Relaxed structures: I-42d SiO2(001) on F-43m AlP(100)

5 cells of SiO2(001) on 8 of AlP(100), with [120] along [001]; the film is strained by +0.0% and +0.0% in the plane and +0.0% along its normal. The learned potential PET-MAD placed the film on the substrate, for up to three pairs of terminations. DFT then relaxed up to 6 Å on each side of the interface, with the rest of the substrate held and the rest of the film rigid, and the same atoms of each slab alone.

The interface (56 Al, 100 O, 56 P and 50 Si atoms), relaxed in r2SCAN+rVV10:
262
Lattice="7.7267 7.7267 0 -7.7267 7.7267 0 0 0 51.2" pbc="T T F"
P -1.93 3.85 6.877
P -5.793 7.714 6.877
P 1.934 7.714 6.877
P -1.929 11.577 6.877
Al -3.37 3.862 8.568
Al -0.495 3.865 8.573
Al -7.234 7.725 8.568
Al -4.359 7.729 8.573
Al 0.493 7.725 8.568
Al 3.368 7.729 8.573
Al -3.37 11.589 8.568
Al -0.495 11.592 8.573
P 0.002 1.931 9.841
P -3.861 5.794 9.841
P -0.004 5.797 9.843
P 3.865 5.794 9.841
P -3.867 9.661 9.843
P 0.002 9.658 9.841
P 3.86 9.661 9.843
P -0.003 13.524 9.843
Al 1.932 1.963 11.224
Al -1.931 5.826 11.224
Al 1.933 5.763 11.219
Al 5.795 5.826 11.224
Al -1.93 9.626 11.219
Al 5.796 9.626 11.219
Al 1.932 9.689 11.224
Al 1.933 13.489 11.219
P -1.931 3.861 12.56
P 1.931 3.864 12.599
P -5.794 7.724 12.56
P -1.932 7.727 12.599
P 1.932 7.724 12.56
P 5.795 7.727 12.599
P -1.931 11.587 12.56
P 1.931 11.59 12.599
Al 0 0 13.941
Al -3.863 3.863 13.941
Al 0 3.863 13.941
Al 3.863 3.863 13.941
Al -3.863 7.727 13.941
Al 0 7.727 13.941
Al 3.863 7.727 13.941
Al 0 11.59 13.941
P 0 1.932 15.306
P -3.863 5.795 15.306
P 0 5.795 15.306
P 3.863 5.795 15.306
P -3.863 9.658 15.306
P 0 9.658 15.306
P 3.863 9.658 15.306
P 0 13.522 15.306
Al -1.932 1.932 16.672
Al 1.932 1.932 16.672
Al -5.795 5.795 16.672
Al -1.932 5.795 16.672
Al 1.932 5.795 16.672
Al 5.795 5.795 16.672
Al -1.932 9.658 16.672
Al 1.932 9.658 16.672
P -1.932 3.863 18.038
P 1.932 3.863 18.038
P -5.795 7.727 18.038
P -1.932 7.727 18.038
P 1.932 7.727 18.038
P 5.795 7.727 18.038
P -1.932 11.59 18.038
P 1.932 11.59 18.038
Al 0 0 19.404
Al -3.863 3.863 19.404
Al 0 3.863 19.404
Al 3.863 3.863 19.404
Al -3.863 7.727 19.404
Al 0 7.727 19.404
Al 3.863 7.727 19.404
Al 0 11.59 19.404
P 0.011 9.66 20.737
P 0.018 13.536 20.746
P 0.035 1.933 20.837
P -3.832 5.813 20.761
P -0.093 5.793 20.758
P 3.792 5.754 20.79
P 3.929 9.646 20.75
P -3.847 9.678 20.855
Al 1.969 9.719 22.033
Al 1.794 5.748 22.111
Al -5.744 5.921 22.12
Al -1.94 13.44 22.05
Al -1.977 5.732 22.244
Al 5.804 9.475 22.195
Al -1.843 9.641 22.175
Al 1.947 1.976 22.261
P 1.976 7.76 23.298
P 1.857 11.675 23.361
P -1.966 3.693 23.481
P 5.83 7.469 23.548
P -1.768 11.596 23.541
P -1.874 7.718 23.6
P -5.75 7.797 23.664
P 1.602 3.978 23.814
Al -3.885 4.798 24.166
Al 0.144 8.445 24.482
Al -3.762 11.299 24.65
Al 3.737 7.175 24.711
Al -3.76 7.983 24.968
Al 0.203 11.866 24.976
Al 0.033 15.168 25.01
Al -0.511 3.32 25.26
P 2.652 5.162 25.5
O -3.672 9.801 25.698
O 0.642 13.526 25.933
P 0.816 9.935 26.085
O -0.836 4.76 26.226
O 3.974 8.016 26.193
P -3.845 5.888 26.291
P -0.571 1.222 26.615
Si 1.8 13.562 27.193
Si -1.973 4.933 27.333
Si 5.099 7.982 27.321
Si -3.461 10.104 27.354
O -2.064 9.38 27.667
Si -0.432 9.407 27.758
O -3.545 11.653 27.82
O 5.14 6.416 27.92
O -2.251 3.478 27.958
O -4.652 9.256 27.977
O 1.584 12.234 28.065
O -6.049 7.087 28.221
O 0.076 7.913 28.158
O -1.609 5.927 28.536
O 4.622 8.874 28.612
Si 4.462 5.23 28.809
O -0.152 10.448 28.968
Si -5.215 8.214 29.058
Si -2.245 2.397 29.163
Si -0.531 6.891 29.242
Si 1.024 11.46 29.369
O -0.881 1.764 29.747
O 3.196 5.764 29.707
O -2.213 12.322 29.841
O 0.614 5.997 29.918
O -3.994 7.529 29.873
O 2.211 10.601 30.015
O -6.085 9.087 30.078
O -1.346 7.785 30.314
O -2.912 3.203 30.384
O 0.361 12.494 30.423
Si 1.98 5.993 30.786
Si 0.244 1.502 30.86
Si -2.811 7.658 30.974
Si -1.142 12.312 31.023
Si 3.392 10.765 31.091
O 1.972 7.386 31.65
O -7.575 7.86 31.717
O 1.912 4.76 31.839
O -2.771 6.304 31.847
O -1.201 10.924 31.841
O 0.178 2.764 31.855
O -3.017 8.968 31.894
O 3.116 12.096 31.942
O 3.49 9.47 32.016
O -1.472 13.549 31.988
Si 1.009 3.779 32.778
Si -3.627 5.324 32.778
Si 2.555 8.415 32.778
Si -2.081 9.96 32.778
Si -0.536 14.596 32.778
O 2.001 2.893 33.691
O -2.635 4.439 33.691
O 0.014 4.662 33.689
O -4.622 6.208 33.689
O 3.547 7.529 33.691
O 6.196 7.753 33.689
O -1.089 9.075 33.691
O 1.56 9.298 33.689
O -3.076 10.844 33.689
O 0.456 13.711 33.691
Si -1.309 4.551 34.602
Si -5.945 6.096 34.602
Si 4.872 7.642 34.602
Si 0.237 9.187 34.602
Si -4.399 10.732 34.602
O -1.196 3.229 35.518
O 3.216 4.332 35.512
O -1.42 5.877 35.512
O 4.985 6.319 35.518
O -6.056 7.423 35.512
O 0.349 7.865 35.518
O 4.761 8.968 35.512
O -4.287 9.41 35.518
O 0.125 10.513 35.512
O 1.895 12.501 35.518
Si -2.081 2.233 36.426
Si 4.1 5.324 36.426
Si -0.536 6.87 36.426
Si -5.172 8.415 36.426
Si 1.009 11.506 36.426
O -1.089 1.348 37.339
O 1.56 1.572 37.337
O -3.076 3.117 37.337
O 0.456 5.984 37.339
O 3.105 6.208 37.337
O -4.18 7.529 37.339
O -1.531 7.753 37.337
O 2.001 10.62 37.339
O -2.635 12.165 37.339
O 0.014 12.389 37.337
Si 0.236 1.46 38.251
Si 1.782 6.096 38.251
Si -2.854 7.642 38.251
Si 3.327 10.732 38.251
Si -1.309 12.278 38.251
O 0.158 2.796 39.153
O 1.872 4.813 39.213
O -2.764 6.359 39.213
O 1.704 7.432 39.153
O -7.4 7.904 39.213
O -2.932 8.978 39.153
O 3.417 9.449 39.213
O -1.219 10.995 39.213
O 3.249 12.068 39.153
O -1.387 13.614 39.153
Si 1.136 3.679 40.083
Si -3.5 5.225 40.083
Si 2.682 8.315 40.083
Si -1.955 9.861 40.083
Si -0.409 14.497 40.083
O 2.287 2.766 40.738
O -2.349 4.311 40.738
O 3.832 7.402 40.738
O -0.804 8.947 40.738
O 0.741 13.583 40.738
O 0.24 4.328 41.261
O -4.396 5.873 41.261
O 6.422 7.419 41.261
O 1.786 8.964 41.261
O -2.85 10.509 41.261
Si -1.231 4.194 41.897
Si 4.951 7.284 41.897
Si 0.315 8.83 41.897
Si -4.321 10.375 41.897
Si 1.86 13.466 41.897
O -1.463 2.748 42.591
O 4.718 5.839 42.591
O 0.082 7.384 42.591
O -4.554 8.93 42.591
O 1.627 12.02 42.591
O 3.206 3.794 43.014
O -1.43 5.339 43.014
O -6.066 6.885 43.014
O 4.751 8.43 43.014
O 0.115 9.975 43.014
Si 3.455 5.309 43.446
Si -1.181 6.854 43.446
Si -5.817 8.4 43.446
Si 5.001 9.945 43.446
Si 0.365 11.49 43.446
O 1.011 1.498 44.338
O 2.556 6.134 44.338
O -2.08 7.679 44.338
O 4.102 10.77 44.338
O -0.534 12.315 44.338

The strained slab of I-42d SiO2(001) alone (100 O and 50 Si atoms), relaxed in r2SCAN+rVV10:
150
Lattice="7.7267 7.7267 0 -7.7267 7.7267 0 0 0 32" pbc="T T F"
O -4.031 10.444 6.818
O 5.468 7.704 6.942
Si 5.257 6.996 8.265
Si -4.055 10.008 8.266
O 4.29 5.702 8.549
O 0.228 4.857 8.602
O -5.004 8.7 8.722
O -0.587 7.503 8.798
O 0.977 12.104 8.846
O -1.438 2.507 8.912
Si -1.086 4.013 8.929
O -2.582 9.438 8.916
O -1.052 14.078 8.986
O 3.22 3.424 9.444
O 4.742 8.071 9.509
Si 0.281 13.466 9.457
Si -0.408 6.127 9.58
Si -1.356 8.748 9.572
O -1.846 5.199 9.702
Si 3.819 4.856 9.807
O -6.374 6.782 9.939
O -0.202 9.848 9.874
Si -5.462 8.117 10.106
Si 5.437 9.35 10.085
Si 0.728 11.089 10.093
O 2.855 5.861 10.673
O 4.501 10.513 10.731
O 1.414 1.517 10.918
O -2.695 12.259 10.89
O -0.086 12.389 10.903
O 0.317 6.094 10.998
O -1.688 7.966 10.977
O 1.948 10.659 11.001
O -4.293 7.565 11.079
O -1.202 1.228 11.194
Si 1.742 6.057 11.788
Si 3.332 10.691 11.827
Si 0.198 1.431 11.946
Si -2.961 7.696 11.936
Si -1.474 12.313 11.867
O 1.8 7.419 12.67
O -1.253 10.967 12.735
O 3.339 12.066 12.668
O 0.103 2.788 12.808
O 1.838 4.795 12.79
O -2.739 6.364 12.827
O 3.437 9.453 12.846
O -1.435 13.63 12.774
O -7.314 7.856 12.876
O -3.066 8.983 12.9
Si 1.006 3.777 13.704
Si -3.63 5.323 13.704
Si 2.551 8.414 13.704
Si -2.085 9.959 13.704
Si -0.54 14.595 13.704
O 1.998 2.892 14.617
O -2.638 4.437 14.617
O 0.011 4.661 14.615
O -4.625 6.206 14.615
O 3.543 7.528 14.617
O 6.192 7.752 14.615
O -1.093 9.073 14.617
O 1.556 9.297 14.615
O -3.08 10.842 14.615
O 0.453 13.709 14.617
Si -1.312 4.55 15.528
Si -5.948 6.095 15.528
Si 4.869 7.64 15.528
Si 0.233 9.186 15.528
Si -4.403 10.731 15.528
O -1.2 3.227 16.444
O 3.212 4.331 16.439
O -1.424 5.876 16.439
O 4.982 6.318 16.444
O -6.059 7.422 16.439
O 0.346 7.863 16.444
O 4.758 8.967 16.439
O -4.29 9.409 16.444
O 0.122 10.512 16.439
O 1.891 12.499 16.444
Si -2.085 2.232 17.352
Si 4.096 5.323 17.352
Si -0.54 6.868 17.352
Si -5.176 8.414 17.352
Si 1.006 11.504 17.352
O -1.093 1.347 18.266
O 1.556 1.57 18.264
O -3.08 3.116 18.264
O 0.453 5.983 18.266
O 3.102 6.206 18.264
O -4.183 7.528 18.266
O -1.534 7.752 18.264
O 1.998 10.619 18.266
O -2.638 12.164 18.266
O 0.011 12.388 18.264
Si 0.233 1.459 19.177
Si 1.778 6.095 19.177
Si -2.858 7.64 19.177
Si 3.324 10.731 19.177
Si -1.312 12.276 19.177
O 0.155 2.795 20.08
O 1.868 4.812 20.14
O -2.768 6.357 20.14
O 1.7 7.431 20.08
O -7.404 7.903 20.14
O -2.936 8.976 20.08
O 3.414 9.448 20.14
O -1.222 10.993 20.14
O 3.246 12.067 20.08
O -1.39 13.612 20.08
Si 1.133 3.678 21.009
Si -3.503 5.223 21.009
Si 2.678 8.314 21.009
Si -1.958 9.859 21.009
Si -0.413 14.495 21.009
O 2.283 2.765 21.664
O -2.353 4.31 21.664
O 3.829 7.401 21.664
O -0.807 8.946 21.664
O 0.738 13.582 21.664
O 0.237 4.327 22.187
O -4.399 5.872 22.187
O 6.418 7.417 22.187
O 1.782 8.963 22.187
O -2.854 10.508 22.187
Si -1.234 4.192 22.823
Si 4.947 7.283 22.823
Si 0.311 8.828 22.823
Si -4.325 10.374 22.823
Si 1.856 13.464 22.823
O -1.467 2.747 23.517
O 4.714 5.838 23.517
O 0.078 7.383 23.517
O -4.558 8.928 23.517
O 1.624 12.019 23.517
O 3.202 3.793 23.941
O -1.434 5.338 23.941
O -6.07 6.883 23.941
O 4.747 8.429 23.941
O 0.111 9.974 23.941
Si 3.452 5.308 24.373
Si -1.184 6.853 24.373
Si -5.82 8.398 24.373
Si 4.997 9.944 24.373
Si 0.361 11.489 24.373
O 1.007 1.497 25.264
O 2.553 6.133 25.264
O -2.083 7.678 25.264
O 4.098 10.769 25.264
O -0.538 12.314 25.264

The interface (56 Al, 100 O, 56 P and 50 Si atoms), relaxed in r2SCAN+rVV10:
262
Lattice="7.7267 7.7267 0 -7.7267 7.7267 0 0 0 50.4" pbc="T T F"
Al 1.935 1.935 7.386
P -1.929 3.616 7.358
P 1.932 4.116 7.358
Al -1.928 5.798 7.386
Al 5.799 5.798 7.386
P -5.792 7.479 7.358
P 1.934 7.479 7.358
P -1.931 7.98 7.358
P 5.796 7.98 7.358
Al 1.935 9.661 7.386
P -1.929 11.343 7.358
P 1.932 11.843 7.358
Al 0.001 0 8.766
Al -3.862 3.863 8.766
Al 0 3.86 8.768
Al 3.865 3.863 8.766
Al -3.864 7.724 8.768
Al 0.001 7.727 8.766
Al 3.863 7.724 8.768
Al 0 11.587 8.768
P 0.017 1.929 10.159
P -3.846 5.792 10.159
P -0.017 5.794 10.156
P 3.881 5.792 10.159
P -3.88 9.657 10.156
P 0.017 9.656 10.159
P 3.847 9.657 10.156
P -0.017 13.521 10.156
Al -1.932 1.931 11.509
Al -5.795 5.794 11.509
Al -1.929 5.796 11.533
Al 1.932 5.794 11.509
Al -5.792 9.659 11.533
Al -1.932 9.657 11.509
Al 1.934 9.659 11.533
Al -1.929 13.522 11.533
P -1.932 3.863 12.886
P 1.932 3.863 12.886
P -5.795 7.727 12.886
P -1.932 7.727 12.886
P 1.932 7.727 12.886
P 5.795 7.727 12.886
P -1.932 11.59 12.886
P 1.932 11.59 12.886
Al 0 0 14.251
Al -3.863 3.863 14.251
Al 0 3.863 14.251
Al 3.863 3.863 14.251
Al -3.863 7.727 14.251
Al 0 7.727 14.251
Al 3.863 7.727 14.251
Al 0 11.59 14.251
P 0 1.932 15.617
P -3.863 5.795 15.617
P 0 5.795 15.617
P 3.863 5.795 15.617
P -3.863 9.658 15.617
P 0 9.658 15.617
P 3.863 9.658 15.617
P 0 13.522 15.617
Al -1.932 1.932 16.983
Al 1.932 1.932 16.983
Al -5.795 5.795 16.983
Al -1.932 5.795 16.983
Al 1.932 5.795 16.983
Al 5.795 5.795 16.983
Al -1.932 9.658 16.983
Al 1.932 9.658 16.983
P -1.932 3.863 18.349
P 1.932 3.863 18.349
P -5.795 7.727 18.349
P -1.932 7.727 18.349
P 1.932 7.727 18.349
P 5.795 7.727 18.349
P -1.932 11.59 18.349
P 1.932 11.59 18.349
Al 0.003 3.858 19.693
Al 3.87 3.873 19.743
Al -0.006 7.728 19.721
Al 3.863 7.683 19.714
Al -3.864 7.772 19.715
Al 0.005 11.61 19.723
Al 3.85 11.591 19.708
Al 0.007 15.416 19.729
P -0.034 1.915 21.041
P -3.852 5.836 21.037
P 0.036 5.779 21.024
P 3.797 9.632 21.019
P 3.9 5.777 21.13
P -0.031 9.696 21.105
P -3.853 9.674 21.173
P 0.037 13.493 21.175
Al 1.857 2.066 22.432
Al -1.897 5.811 22.371
Al 1.902 9.403 22.43
Al 5.715 9.714 22.381
Al 1.92 5.738 22.468
Al -5.691 5.798 22.472
Al 5.812 6.003 22.535
Al -1.889 9.593 22.554
P -2.265 3.93 23.696
P -1.591 7.641 23.815
P 2.084 11.444 23.75
P 2 3.841 23.893
P 1.755 7.585 23.892
P -5.835 7.75 23.896
P 6.016 7.9 23.862
P -1.905 11.902 24.158
Al -0.181 3.437 24.342
Al 3.859 8.119 24.516
Al -3.631 8.178 24.493
Al 0.3 11.983 25.094
O -3.351 9.475 25.596
Si 2.827 10.706 25.74
O 3.573 9.308 25.766
O -0.403 2.652 25.914
Si -6.521 7.225 25.987
O 0.899 13.371 25.951
Si 4.804 4.83 26.145
O 1.242 10.655 26.447
O 3.211 5.095 26.567
O 5.551 6.178 26.69
O -0.85 9.224 26.83
Si -2.379 9.79 26.809
O -0.045 0.079 26.888
O -5.215 7.703 26.883
O 3.635 11.557 26.898
O -2.309 11.385 27.094
Si -0.505 3.485 27.22
O -1.6 4.705 27.296
Si 0.423 9.813 27.622
Si 6.644 6.837 27.665
O 0.919 3.919 27.756
Si -2.879 3.909 27.903
Si 2.274 4.835 27.873
O -3.098 9.143 28.09
Si -4.337 8.122 28.164
O -1.726 2.615 28.349
O 1.331 8.715 28.381
O -3.553 6.748 28.523
O 1.714 6.173 28.587
O -0.258 13.485 28.557
O 5.825 7.753 28.738
O 3.198 3.918 28.821
O -0.098 10.837 28.751
O -3.441 4.31 29.346
O -5.216 8.937 29.279
Si 1.417 7.499 29.46
Si -0.201 12.225 29.545
Si 5.963 9.106 29.56
Si -3.345 5.858 29.824
Si -4.812 10.431 29.839
O -0.4 1.467 30.404
O 0.075 7.527 30.396
O 2.682 7.621 30.467
O 4.697 9.286 30.538
O -1.53 12.281 30.476
O 1.145 12.27 30.454
O -1.948 5.958 30.572
O 1.608 3.158 30.68
O -4.55 6.281 30.774
O -3.502 10.414 30.765
Si 0.581 2.21 31.466
Si -0.964 6.846 31.466
Si 3.672 8.391 31.466
Si -2.51 11.482 31.466
Si 2.126 13.027 31.466
O -0.305 3.202 32.379
O 4.331 4.747 32.379
O -0.081 5.851 32.377
O 4.555 7.397 32.377
O -1.85 7.838 32.379
O -6.262 8.942 32.377
O 2.786 9.383 32.379
O -1.626 10.487 32.377
O 3.01 12.033 32.377
O 1.241 14.019 32.379
Si -0.192 4.528 33.291
Si 4.444 6.073 33.291
Si -6.374 7.619 33.291
Si -1.738 9.164 33.291
Si 2.898 10.709 33.291
O 1.134 4.417 34.201
O -1.515 4.641 34.206
O 5.77 5.962 34.201
O 3.121 6.186 34.206
O -5.047 7.507 34.201
O -7.696 7.731 34.206
O -0.411 9.053 34.201
O -3.06 9.277 34.206
O 4.225 10.598 34.201
O 1.576 10.822 34.206
Si -2.51 3.755 35.114
Si 2.126 5.301 35.114
Si 6.762 6.846 35.114
Si -4.055 8.391 35.114
Si 0.581 9.937 35.114
O -1.626 2.761 36.026
O 3.01 4.306 36.026
O -3.395 4.747 36.028
O 1.241 6.293 36.028
O -3.172 7.397 36.026
O 5.877 7.838 36.028
O 1.464 8.942 36.026
O -4.941 9.383 36.028
O -0.305 10.929 36.028
O -0.081 13.578 36.026
Si 2.898 2.983 36.939
Si -3.283 6.073 36.939
Si 1.353 7.619 36.939
Si 5.989 9.164 36.939
Si -0.192 12.255 36.939
O -0.402 1.359 37.842
O -1.947 5.995 37.842
O 2.689 7.54 37.842
O -3.492 10.631 37.842
O 1.144 12.177 37.842
O 1.615 3.072 37.902
O -4.566 6.163 37.902
O 0.07 7.709 37.902
O 4.706 9.254 37.902
O -1.475 12.345 37.902
Si 0.481 2.337 38.772
Si -1.064 6.973 38.772
Si 3.572 8.518 38.772
Si -2.609 11.609 38.772
Si 2.027 13.154 38.772
O -0.432 3.488 39.426
O 4.204 5.033 39.426
O -1.977 8.124 39.426
O 2.659 9.669 39.426
O 1.113 14.305 39.426
O 1.13 1.441 39.949
O -0.415 6.077 39.949
O 4.221 7.622 39.949
O -1.961 10.713 39.949
O 2.675 12.258 39.949
Si -0.55 4.606 40.586
Si 4.086 6.151 40.586
Si -6.731 7.697 40.586
Si -2.095 9.242 40.586
Si 2.541 10.787 40.586
O -1.995 4.373 41.279
O 2.641 5.919 41.279
O 7.277 7.464 41.279
O -3.54 9.009 41.279
O 1.096 10.555 41.279
O 0.596 4.406 41.703
O 5.232 5.952 41.703
O -5.585 7.497 41.703
O -0.949 9.042 41.703
O 3.687 10.588 41.703
Si -2.525 3.111 42.135
Si 2.111 4.656 42.135
Si -4.07 7.747 42.135
Si 0.566 9.292 42.135
Si -0.98 13.928 42.135
O -1.7 2.212 43.026
O 2.936 3.757 43.026
O -3.245 6.848 43.026
O 1.391 8.393 43.026
O -0.155 13.029 43.026
